Relaxed surfaces of CoRu (P63/mmc)

Miller indices refer to the conventional cell with roughly a = 2.6 Å, c = 8.4 Å. A slab's termination, or an adsorbate's site, needn't be the most stable one. Unless it was free, the lattice is the bulk crystal's, which may come from another functional.

A (10-10) slab (10 Co and 10 Ru atoms), relaxed in r2SCAN:
20
Lattice="2.6257 0 0 0 8.3281 0 0 0 25.0315" pbc="T T F"
Ru 0 6.246 7.323
Co 1.313 4.193 8.152
Co 1.313 8.299 8.152
Ru 0 2.082 8.665
Ru 1.313 6.246 9.521
Co 0 4.178 10.269
Co 0 8.314 10.269
Ru 1.313 2.082 10.928
Ru 0 6.246 11.831
Co 1.313 0 12.516
Co 1.313 4.164 12.516
Ru 0 2.082 13.2
Ru 1.313 6.246 14.104
Co 0 0.014 14.763
Co 0 4.15 14.763
Ru 1.313 2.082 15.51
Ru 0 6.246 16.367
Co 1.313 0.029 16.879
Co 1.313 4.135 16.879
Ru 0 2.082 17.709

A (0001) slab (4 Co and 4 Ru atoms, net moment 0.2 μB), relaxed in r2SCAN with the first 4 atoms held:
8
Lattice="2.6257 0 0 -1.3128 2.2739 0 0 0 28.9942" pbc="T T F"
Co 0 0 11.374
Ru 0 1.516 13.456
Co 0 0 15.538
Ru 1.313 0.758 17.62
Co 0 0 7.29
Ru 1.313 0.758 9.287
Co 0 0 19.714
Ru 0 1.516 21.752

A (10-11) slab (20 Co and 20 Ru atoms, net moment 1.2 μB), relaxed in r2SCAN:
40
Lattice="2.6257 0 0 0 17.2659 0 0 0 25.3879" pbc="T T F"
Co 0 17.182 7.488
Ru 1.313 6.19 8.184
Ru 0 14.818 8.165
Ru 1.313 1.807 8.46
Co 0 3.98 8.468
Ru 0 10.489 8.498
Co 1.313 12.619 8.475
Co 0 7.991 9.452
Co 1.313 16.633 9.463
Ru 0 5.629 10.308
Ru 1.313 14.254 10.335
Co 1.313 3.43 10.512
Co 0 12.041 10.495
Ru 1.313 9.836 10.617
Ru 0 1.23 10.656
Co 1.313 7.437 11.584
Co 0 16.059 11.633
Ru 1.313 5.024 12.542
Ru 0 13.659 12.544
Co 0 2.819 12.694
Co 1.313 11.452 12.694
Ru 1.313 0.614 12.845
Ru 0 9.245 12.844
Co 0 6.845 13.755
Co 1.313 15.467 13.804
Ru 0 4.409 14.732
Ru 1.313 13.069 14.771
Co 1.313 2.208 14.876
Co 0 10.863 14.893
Ru 0 0.009 15.08
Ru 1.313 8.65 15.053
Co 1.313 6.272 15.925
Co 0 14.913 15.936
Co 0 1.658 16.919
Ru 1.313 3.831 16.928
Co 1.313 10.285 16.913
Ru 0 12.415 16.89
Ru 0 8.086 17.223
Ru 1.313 16.715 17.204
Co 0 5.722 17.9

A (10-12) slab (12 Co and 12 Ru atoms, net moment 0.6 μB), relaxed in r2SCAN:
24
Lattice="2.6257 0 0 0 9.4889 0 0 0 25.0638" pbc="T T F"
Ru 1.313 1.494 7.249
Co 0 3.588 7.69
Co 1.313 8.302 7.695
Ru 1.313 5.803 7.873
Ru 0 0.383 9.156
Co 1.313 2.57 9.534
Co 0 7.302 9.549
Ru 0 4.784 9.858
Ru 1.313 8.774 11.207
Co 1.313 6.219 11.537
Co 0 1.461 11.553
Ru 1.313 3.656 11.869
Ru 0 7.693 13.194
Co 1.313 0.4 13.511
Co 0 5.13 13.526
Ru 0 2.575 13.857
Ru 1.313 6.565 15.206
Co 1.313 4.047 15.515
Co 0 8.779 15.53
Ru 1.313 1.477 15.907
Ru 0 5.546 17.191
Co 0 3.047 17.369
Co 1.313 7.761 17.373
Ru 0 0.366 17.815

A (20-21) slab (40 Co and 40 Ru atoms, net moment 1.2 μB), relaxed in r2SCAN:
80
Lattice="2.6257 0 0 0 33.6214 0 0 0 25.6849" pbc="T T F"
Ru 1.313 6.271 7.428
Ru 0 23.079 7.431
Co 0 33.598 7.488
Co 0 4.13 7.976
Co 1.313 20.934 7.98
Ru 1.313 1.969 8.231
Ru 0 18.823 8.259
Co 0 8.19 8.513
Ru 1.313 14.526 8.489
Co 1.313 25 8.525
Ru 0 31.327 8.453
Co 1.313 29.178 9.036
Co 0 12.368 9.053
Ru 1.313 10.22 9.299
Ru 0 27.021 9.297
Co 0 16.477 9.512
Co 1.313 33.293 9.513
Ru 0 5.977 9.609
Ru 1.313 22.781 9.609
Co 1.313 3.831 10.081
Co 0 20.613 10.06
Ru 0 1.673 10.474
Ru 1.313 18.446 10.455
Co 1.313 7.928 10.622
Co 0 24.72 10.625
Ru 0 14.236 10.668
Ru 1.313 31.044 10.672
Co 1.313 12.088 11.146
Co 0 28.891 11.128
Ru 0 9.92 11.54
Ru 1.313 26.723 11.536
Co 1.313 16.193 11.704
Co 0 33.01 11.745
Ru 1.313 5.67 11.901
Ru 0 22.455 11.891
Co 0 3.506 12.302
Co 1.313 20.302 12.306
Ru 1.313 1.344 12.737
Ru 0 18.134 12.724
Co 0 7.648 12.835
Co 1.313 24.436 12.85
Ru 0 30.74 12.948
Ru 1.313 13.95 12.961
Co 0 11.782 13.379
Co 1.313 28.578 13.382
Ru 1.313 9.628 13.794
Ru 0 26.414 13.784
Co 1.313 32.695 13.94
Co 0 15.891 13.981
Ru 0 5.36 14.149
Ru 1.313 22.163 14.145
Co 0 19.996 14.539
Co 1.313 3.192 14.557
Ru 0 1.039 15.013
Ru 1.313 17.847 15.017
Co 1.313 7.363 15.06
Co 0 24.156 15.063
Ru 0 13.637 15.23
Ru 1.313 30.411 15.211
Co 1.313 11.471 15.625
Co 0 28.252 15.604
Ru 0 9.302 16.076
Ru 1.313 26.107 16.076
Co 1.313 15.607 16.173
Co 0 32.412 16.172
Ru 1.313 5.062 16.388
Ru 0 21.864 16.386
Co 0 2.905 16.649
Co 1.313 19.716 16.632
Ru 1.313 0.756 17.232
Co 0 7.083 17.16
Ru 0 17.558 17.196
Co 1.313 23.894 17.172
Ru 1.313 13.26 17.426
Ru 0 30.114 17.454
Co 0 11.149 17.705
Co 1.313 27.954 17.709
Co 1.313 32.107 18.197
Ru 1.313 9.005 18.254
Ru 0 25.812 18.257

A (20-23) slab (40 Co and 40 Ru atoms, net moment 2.5 μB), relaxed in r2SCAN:
80
Lattice="2.6257 0 0 0 35.998 0 0 0 24.9412" pbc="T T F"
Co 0 35.877 7.468
Ru 1.313 11.097 7.711
Ru 0 29.1 7.687
Co 0 13.209 7.933
Ru 1.313 15.43 7.894
Co 1.313 31.215 7.916
Ru 0 33.438 7.857
Co 1.313 8.501 8.442
Co 0 26.49 8.415
Ru 1.313 1.644 8.658
Ru 0 19.677 8.692
Co 0 3.805 8.921
Ru 1.313 6.03 8.877
Co 1.313 21.797 8.915
Ru 0 24.023 8.859
Co 0 17.077 9.362
Co 1.313 35.089 9.363
Ru 0 10.201 9.741
Ru 1.313 28.195 9.715
Co 1.313 12.407 9.877
Ru 0 14.63 9.943
Co 0 30.404 9.855
Ru 1.313 32.63 9.945
Co 0 7.693 10.383
Co 1.313 25.689 10.366
Ru 1.313 18.774 10.725
Ru 0 0.81 10.764
Co 1.313 3.012 10.885
Co 0 20.992 10.855
Ru 1.313 23.221 10.94
Ru 0 5.22 10.955
Co 1.313 16.278 11.4
Co 0 34.272 11.441
Ru 0 27.338 11.849
Ru 1.313 9.353 11.878
Co 0 11.56 11.983
Co 1.313 29.546 11.969
Ru 1.313 13.771 12.086
Ru 0 31.754 12.064
Co 1.313 6.847 12.485
Co 0 24.842 12.457
Ru 0 17.918 12.855
Ru 1.313 35.933 12.877
Co 0 2.143 12.972
Co 1.313 20.129 12.958
Ru 1.313 4.351 13.092
Ru 0 22.336 13.064
Co 0 15.411 13.541
Co 1.313 33.415 13.5
Ru 0 8.468 14.001
Ru 1.313 26.469 13.986
Co 1.313 10.697 14.086
Co 0 28.677 14.057
Ru 0 12.915 14.216
Ru 1.313 30.879 14.177
Co 0 6 14.575
Co 1.313 23.996 14.558
Ru 1.313 17.059 14.998
Ru 0 35.057 14.996
Co 1.313 1.285 15.086
Co 0 19.282 15.064
Ru 0 3.494 15.227
Ru 1.313 21.488 15.2
Co 1.313 14.612 15.579
Co 0 32.598 15.578
Co 0 9.892 16.026
Co 1.313 27.884 16.021
Ru 1.313 7.666 16.083
Ru 0 25.659 16.064
Ru 1.313 12.012 16.249
Ru 0 30.045 16.283
Co 1.313 5.199 16.526
Co 0 23.188 16.499
Co 0 0.474 17.025
Ru 0 16.259 17.047
Co 1.313 18.48 17.009
Ru 1.313 34.249 17.084
Ru 0 20.592 17.23
Ru 1.313 2.589 17.254
Co 1.313 31.81 17.473
